Relaxed surfaces of RhBi3 (Pnma)

Miller indices refer to the conventional cell with roughly a = 8.9 Å, b = 4.3 Å, c = 11.7 Å. A slab's termination, or an adsorbate's site, needn't be the most stable one. Unless it was free, the lattice is the bulk crystal's, which may come from another functional.

A (001) slab (12 Bi and 4 Rh atoms), relaxed in r2SCAN:
16
Lattice="4.3451 0 0 0 8.8079 0 0 0 24.0248" pbc="T T F"
Bi 3.259 5.422 7.174
Bi 1.086 2.786 7.711
Bi 1.086 7.996 8.24
Rh 1.086 5.295 8.939
Rh 3.259 3.479 9.28
Bi 3.259 0.771 10.005
Bi 3.259 6.027 10.492
Bi 1.086 3.455 11.059
Bi 1.086 7.859 12.966
Bi 3.259 1.623 13.533
Bi 3.259 5.174 14.02
Rh 3.259 7.883 14.745
Rh 1.086 0.891 15.086
Bi 1.086 3.592 15.785
Bi 1.086 7.19 16.314
Bi 3.259 1.018 16.851

A (001) slab with O added as an adsorbate (24 Bi, 1 O and 8 Rh atoms), relaxed in r2SCAN with the first 16 atoms held:
33
Lattice="8.6903 0 0 0 8.8079 0 0 0 24.0248" pbc="T T F"
Bi 3.259 5.422 5.924
Bi 7.604 5.422 5.924
Bi 1.086 2.786 6.461
Bi 5.431 2.786 6.461
Bi 1.086 7.996 6.99
Bi 5.431 7.996 6.99
Rh 1.086 5.295 7.689
Rh 5.431 5.295 7.689
Rh 3.259 3.479 8.03
Rh 7.604 3.479 8.03
Bi 3.259 0.771 8.755
Bi 7.604 0.771 8.755
Bi 3.259 6.027 9.242
Bi 7.604 6.027 9.242
Bi 1.086 3.455 9.809
Bi 5.431 3.455 9.809
Bi 1.056 7.818 11.734
Bi 5.462 7.818 11.734
Bi 3.259 1.574 12.347
Bi 7.604 1.661 12.434
Bi 7.604 5.292 12.6
Bi 3.259 5.136 12.652
Rh 3.259 7.788 13.461
Rh 7.604 7.916 13.522
Rh 1.142 0.852 13.945
Rh 5.376 0.852 13.945
Bi 1.299 3.483 14.704
Bi 5.218 3.483 14.704
Bi 1.053 7.056 15.002
Bi 5.464 7.056 15.002
Bi 7.604 0.982 15.663
O 3.259 3.095 15.746
Bi 3.259 0.837 15.777

A (001) slab with O added as an adsorbate (24 Bi, 1 O and 8 Rh atoms), relaxed in r2SCAN with the first 16 atoms held:
33
Lattice="8.6903 0 0 0 8.8079 0 0 0 24.0248" pbc="T T F"
Bi 3.259 5.422 5.924
Bi 7.604 5.422 5.924
Bi 1.086 2.786 6.461
Bi 5.431 2.786 6.461
Bi 1.086 7.996 6.99
Bi 5.431 7.996 6.99
Rh 1.086 5.295 7.689
Rh 5.431 5.295 7.689
Rh 3.259 3.479 8.03
Rh 7.604 3.479 8.03
Bi 3.259 0.771 8.755
Bi 7.604 0.771 8.755
Bi 3.259 6.027 9.242
Bi 7.604 6.027 9.242
Bi 1.086 3.455 9.809
Bi 5.431 3.455 9.809
Bi 1.137 7.769 11.8
Bi 5.394 7.801 11.827
Bi 3.345 1.537 12.299
Bi 7.562 1.616 12.341
Bi 7.608 5.171 12.735
Bi 3.329 5.1 12.771
Rh 7.627 7.883 13.525
Rh 3.279 7.803 13.645
Rh 1.104 0.876 13.78
Rh 5.43 0.893 13.945
Bi 1.166 3.569 14.466
Bi 5.439 3.608 14.535
Bi 5.505 7.203 15.143
Bi 0.967 7.064 15.197
Bi 3.214 1.023 15.606
Bi 7.84 0.972 15.766
O 0.177 8.225 16.799

A (001) slab with O2H added as an adsorbate (24 Bi, 1 H, 2 O and 8 Rh atoms), relaxed in r2SCAN with the first 16 atoms held:
35
Lattice="8.6903 0 0 0 8.8079 0 0 0 24.0248" pbc="T T F"
Bi 3.259 5.422 5.924
Bi 7.604 5.422 5.924
Bi 1.086 2.786 6.461
Bi 5.431 2.786 6.461
Bi 1.086 7.996 6.99
Bi 5.431 7.996 6.99
Rh 1.086 5.295 7.689
Rh 5.431 5.295 7.689
Rh 3.259 3.479 8.03
Rh 7.604 3.479 8.03
Bi 3.259 0.771 8.755
Bi 7.604 0.771 8.755
Bi 3.259 6.027 9.242
Bi 7.604 6.027 9.242
Bi 1.086 3.455 9.809
Bi 5.431 3.455 9.809
Bi 1.135 8.036 11.694
Bi 5.45 7.823 11.783
Bi 7.643 1.634 12.483
Bi 3.279 1.722 12.583
Bi 2.805 5.311 12.634
Bi 7.99 5.271 12.622
Rh 7.646 7.831 13.54
Rh 3.273 7.879 13.499
Rh 5.443 0.81 14.021
Rh 1.131 0.814 14.096
Bi 5.821 3.407 14.789
Bi 0.665 3.361 14.887
Bi 5.428 6.95 14.949
Bi 1.137 7.028 15.076
Bi 7.568 0.817 15.84
Bi 3.316 0.862 15.82
O 3.633 3.261 15.852
O 3.666 3.792 17.208
H 2.927 4.417 17.17

A (001) slab with O2H added as an adsorbate (24 Bi, 1 H, 2 O and 8 Rh atoms), relaxed in r2SCAN with the first 16 atoms held:
35
Lattice="8.6903 0 0 0 8.8079 0 0 0 24.0248" pbc="T T F"
Bi 3.259 5.422 5.924
Bi 7.604 5.422 5.924
Bi 1.086 2.786 6.461
Bi 5.431 2.786 6.461
Bi 1.086 7.996 6.99
Bi 5.431 7.996 6.99
Rh 1.086 5.295 7.689
Rh 5.431 5.295 7.689
Rh 3.259 3.479 8.03
Rh 7.604 3.479 8.03
Bi 3.259 0.771 8.755
Bi 7.604 0.771 8.755
Bi 3.259 6.027 9.242
Bi 7.604 6.027 9.242
Bi 1.086 3.455 9.809
Bi 5.431 3.455 9.809
Bi 1.099 7.905 11.716
Bi 5.385 7.82 11.755
Bi 7.59 1.582 12.446
Bi 3.235 1.686 12.536
Bi 3.016 5.322 12.606
Bi 7.744 5.179 12.65
Rh 7.595 7.792 13.516
Rh 3.236 7.895 13.504
Rh 5.4 0.799 14.005
Rh 1.071 0.831 14.071
Bi 5.866 3.42 14.681
Bi 0.756 3.414 14.864
Bi 1.092 7.016 15.025
Bi 5.383 6.997 14.995
Bi 3.27 0.881 15.804
Bi 7.547 0.862 15.799
O 3.066 3.27 15.813
O 3.048 3.739 17.193
H 3.821 4.322 17.192

A (001) slab with O2H added as an adsorbate (24 Bi, 1 H, 2 O and 8 Rh atoms), relaxed in r2SCAN with the first 16 atoms held:
35
Lattice="8.6903 0 0 0 8.8079 0 0 0 24.0248" pbc="T T F"
Bi 3.259 5.422 5.924
Bi 7.604 5.422 5.924
Bi 1.086 2.786 6.461
Bi 5.431 2.786 6.461
Bi 1.086 7.996 6.99
Bi 5.431 7.996 6.99
Rh 1.086 5.295 7.689
Rh 5.431 5.295 7.689
Rh 3.259 3.479 8.03
Rh 7.604 3.479 8.03
Bi 3.259 0.771 8.755
Bi 7.604 0.771 8.755
Bi 3.259 6.027 9.242
Bi 7.604 6.027 9.242
Bi 1.086 3.455 9.809
Bi 5.431 3.455 9.809
Bi 5.38 8.091 11.705
Bi 1.053 7.846 11.803
Bi 7.548 1.67 12.497
Bi 3.246 1.772 12.649
Bi 3.685 5.324 12.638
Bi 7.072 5.327 12.574
Rh 3.245 7.895 13.501
Rh 7.561 7.847 13.552
Rh 1.075 0.814 14.03
Rh 5.392 0.828 14.125
Bi 0.719 3.392 14.804
Bi 5.995 3.334 14.979
Bi 1.097 6.94 14.961
Bi 5.361 7.003 15.071
Bi 3.205 0.728 15.848
Bi 7.666 0.718 15.866
O 2.335 3.063 16.41
O 3.078 4.285 16.701
H 2.891 4.382 17.643

A (001) slab (24 Bi and 8 Rh atoms), relaxed in r2SCAN with the first 16 atoms held:
32
Lattice="8.6903 0 0 0 8.8079 0 0 0 24.0248" pbc="T T F"
Bi 3.259 5.422 5.924
Bi 7.604 5.422 5.924
Bi 1.086 2.786 6.461
Bi 5.431 2.786 6.461
Bi 1.086 7.996 6.99
Bi 5.431 7.996 6.99
Rh 1.086 5.295 7.689
Rh 5.431 5.295 7.689
Rh 3.259 3.479 8.03
Rh 7.604 3.479 8.03
Bi 3.259 0.771 8.755
Bi 7.604 0.771 8.755
Bi 3.259 6.027 9.242
Bi 7.604 6.027 9.242
Bi 1.086 3.455 9.809
Bi 5.431 3.455 9.809
Bi 1.121 8.09 11.696
Bi 5.432 7.807 11.779
Bi 7.545 1.718 12.562
Bi 8.233 5.318 12.596
Bi 2.902 5.359 12.581
Bi 3.242 1.775 12.659
Rh 7.632 7.825 13.496
Rh 3.227 7.925 13.522
Rh 5.427 0.725 13.995
Rh 1.053 0.854 14.119
Bi 5.397 6.878 14.93
Bi 5.813 3.237 14.995
Bi 0.365 3.305 15.058
Bi 1.137 7.01 15.062
Bi 3.299 0.788 15.801
Bi 7.48 0.557 15.895
